Relaxed crystal structures

Fe7CoB16 (Pm), relaxed in r2SCAN:
{"group": "Pm", "cell": {"a": 4.803, "b": 9.547, "c": 3.713, "beta": 90}, "sites": [["Co", "1a", 0.0246, 0, 0.6237], ["Fe", "1a", 0.5239, 0, 0.8791], ["Fe", "1b", 0.0205, 0.5, 0.6249], ["Fe", "1b", 0.5203, 0.5, 0.8747], ["Fe", "2c", 0.9794, 0.2493, 0.3731], ["Fe", "2c", 0.4796, 0.2502, 0.1244], ["B", "2c", 0.1658, 0.091, 0.1072], ["B", "2c", 0.1614, 0.4095, 0.107], ["B", "2c", 0.6596, 0.0905, 0.394], ["B", "2c", 0.6618, 0.4095, 0.3932], ["B", "2c", 0.8372, 0.159, 0.8939], ["B", "2c", 0.8385, 0.3401, 0.8909], ["B", "2c", 0.3403, 0.1598, 0.6068], ["B", "2c", 0.3379, 0.341, 0.6061]]}

MnFe11B24 (Pm), relaxed in r2SCAN:
{"group": "Pm", "cell": {"a": 4.789, "b": 14.34, "c": 3.723, "beta": 90.02}, "sites": [["Mn", "1a", 0.0209, 0, 0.6223], ["Fe", "1a", 0.5209, 0, 0.871], ["Fe", "2c", 0.0194, 0.3338, 0.6247], ["Fe", "2c", 0.5194, 0.3335, 0.8754], ["Fe", "2c", 0.9801, 0.1677, 0.3775], ["Fe", "2c", 0.4805, 0.167, 0.1245], ["Fe", "1b", 0.9807, 0.5, 0.3754], ["Fe", "1b", 0.4807, 0.5, 0.1248], ["B", "2c", 0.1573, 0.0601, 0.1068], ["B", "2c", 0.1613, 0.2731, 0.106], ["B", "2c", 0.1612, 0.3939, 0.107], ["B", "2c", 0.661, 0.0607, 0.3904], ["B", "2c", 0.6614, 0.2731, 0.3935], ["B", "2c", 0.6611, 0.3938, 0.3931], ["B", "2c", 0.8405, 0.1065, 0.8937], ["B", "2c", 0.8393, 0.2274, 0.8936], ["B", "2c", 0.8388, 0.4397, 0.8934], ["B", "2c", 0.3381, 0.1061, 0.6059], ["B", "2c", 0.3395, 0.2271, 0.6076], ["B", "2c", 0.3387, 0.4396, 0.6069]]}

FeB3 (P-6m2), relaxed in r2SCAN:
{"group": "P-6m2", "cell": {"a": 2.822, "c": 4.284}, "sites": [["Fe", "1a", 0, 0, 0], ["B", "2h", "1/3", "2/3", 0.3098], ["B", "1b", 0, 0, 0.5]]}

Fe11CoB24 (Cmc21), relaxed in r2SCAN:
{"group": "Cmc2_1", "cell": {"a": 28.636, "b": 7.423, "c": 4.798}, "sites": [["Co", "4a", 0, 0.0661, 0.9946], ["Fe", "4a", 0, 0.5633, -0.0034], ["Fe", "8b", 0.083, 0.1878, 0.0402], ["Fe", "8b", 0.0831, 0.688, 0.0406], ["Fe", "8b", 0.1666, 0.0625, -0.0006], ["Fe", "8b", 0.1666, 0.5625, -0.0005], ["Fe", "8b", 0.25, 0.1874, 0.0394], ["B", "8b", 0.0302, 0.1788, 0.358], ["B", "8b", 0.0304, 0.6764, 0.3561], ["B", "8b", 0.1365, 0.1784, 0.3583], ["B", "8b", 0.1365, 0.6787, 0.3582], ["B", "8b", 0.1969, 0.1785, 0.3579], ["B", "8b", 0.1969, 0.6785, 0.3578], ["B", "8b", 0.0531, 0.071, 0.6813], ["B", "8b", 0.0531, 0.5715, 0.681], ["B", "8b", 0.1135, 0.0712, 0.6819], ["B", "8b", 0.1136, 0.5714, 0.6816], ["B", "8b", 0.2198, 0.0715, 0.681], ["B", "8b", 0.2198, 0.5715, 0.6811]]}

FeB3 (Pmn21), relaxed in r2SCAN:
{"group": "Pmn2_1", "cell": {"a": 2.941, "b": 8.997, "c": 4.465}, "sites": [["Fe", "2a", 0, 0.0648, 0.0136], ["Fe", "2a", 0, 0.6454, 0.0023], ["B", "2a", 0, 0.8499, 0.2212], ["B", "2a", 0, 0.8548, 0.8154], ["B", "2a", 0, 0.4542, 0.7748], ["B", "2a", 0, 0.4385, 0.1866], ["B", "2a", 0, 0.2522, 0.2314], ["B", "2a", 0, 0.2666, 0.8151]]}

FeB3 (P21/m), relaxed in r2SCAN:
{"group": "P2_1/m", "cell": {"a": 3.793, "b": 2.827, "c": 6.059, "beta": 117.29}, "sites": [["Fe", "2e", 0.7759, 0.25, 0.1879], ["B", "2e", 0.1724, 0.25, 0.0474], ["B", "2e", 0.3954, 0.25, 0.3829], ["B", "2e", 0.885, 0.25, 0.5602]]}

FeB3 (P21/m), relaxed in PBEsol:
{"group": "P2_1/m", "cell": {"a": 3.78, "b": 2.802, "c": 6.036, "beta": 116.9}, "sites": [["Fe", "2e", 0.7749, 0.25, 0.1889], ["B", "2e", 0.1721, 0.25, 0.0464], ["B", "2e", 0.3955, 0.25, 0.3821], ["B", "2e", 0.8858, 0.25, 0.5607]]}

FeB3 (C2/m), relaxed in r2SCAN:
{"group": "C2/m", "cell": {"a": 5.553, "b": 2.875, "c": 7.969, "beta": 103.05}, "sites": [["Fe", "4i", 0.052, 0, 0.1679], ["B", "4i", 0.1675, 0.5, 0.0005], ["B", "4i", 0.041, 0.5, 0.3856], ["B", "4i", 0.2545, 0.5, 0.5743]]}
